Relaxed structures from a DFT study of gaseous AlH3(NHMe2); name: (dimethylamine)trihydridoaluminium

They can include metastable forms and fragments. An ion may have rearranged or come apart. Learned potentials proposed many of the starting structures.

The neutral form of AlH3(NHMe2) (1 Al, 2 C, 10 H and 1 N atoms, singlet), relaxed in ωB97X-D3(BJ):
14
pbc="F F F"
Al -1.775 -0.23 -0.219
H -1.476 -0.569 -1.76
H -2.181 -1.456 0.735
H -2.446 1.194 0.101
C 0.718 1.27 -0.282
N 0.132 0.114 0.422
C 0.955 -1.102 0.285
H 0.085 2.152 -0.118
H 1.745 1.475 0.063
H 0.735 1.048 -1.359
H 0.051 0.343 1.41
H 0.492 -1.918 0.856
H 1.986 -0.934 0.64
H 0.978 -1.388 -0.776

The cation of AlH3(NHMe2) (1 Al, 2 C, 10 H and 1 N atoms, charge +1, doublet), relaxed in ωB97X-D3(BJ):
14
pbc="F F F"
Al -1.6 -0.228 -0.399
H -1.55 -0.608 -1.906
H -2.593 -0.775 0.833
H -2.707 0.688 0.46
C 0.8 1.262 -0.322
N 0.151 0.108 0.374
C 0.988 -1.13 0.291
H 0.186 2.164 -0.19
H 1.803 1.44 0.092
H 0.888 1.029 -1.393
H 0.055 0.353 1.36
H 0.508 -1.938 0.861
H 1.989 -0.939 0.702
H 1.081 -1.427 -0.763

The neutral form of AlH2(NHMe2) (1 Al, 2 C, 9 H and 1 N atoms, doublet), relaxed in ωB97X-D3(BJ):
13
pbc="F F F"
Al -1.973 -0.21 0.055
H -2.381 0.924 1.126
H -2.361 0.07 -1.485
C 0.721 -0.57 -1.098
N 0.035 0.246 -0.08
C 0.704 0.189 1.232
H 0.673 -1.625 -0.793
H 0.199 -0.462 -2.058
H 1.776 -0.272 -1.21
H 0.024 1.214 -0.395
H 0.17 0.839 1.938
H 1.759 0.5 1.161
H 0.655 -0.844 1.606

The cation of AlH2(NHMe2) (1 Al, 2 C, 9 H and 1 N atoms, charge +1, singlet), relaxed in ωB97X-D3(BJ):
13
pbc="F F F"
Al -1.829 0.308 0.08
H -2.431 1.669 0.547
H -2.292 -1.149 -0.232
C 0.653 -0.334 -1.26
N 0.112 0.422 -0.091
C 0.659 -0.089 1.205
H 0.331 -1.382 -1.187
H 0.266 0.102 -2.192
H 1.751 -0.288 -1.266
H 0.398 1.397 -0.181
H 0.277 0.523 2.037
H 1.757 -0.042 1.204
H 0.349 -1.137 1.337

The anion of AlH2(NHMe2) (1 Al, 2 C, 9 H and 1 N atoms, charge -1, singlet), relaxed in ωB97X-D3(BJ):
13
pbc="F F F"
Al -2.108 -0.401 0.112
H -2.249 1.064 0.976
H -2.234 0.281 -1.447
C 0.732 -0.576 -1.087
N 0.03 0.173 -0.057
C 0.714 0.184 1.227
H 0.756 -1.639 -0.793
H 0.165 -0.5 -2.026
H 1.771 -0.219 -1.244
H -0.197 1.111 -0.367
H 0.134 0.8 1.929
H 1.752 0.569 1.156
H 0.736 -0.846 1.621
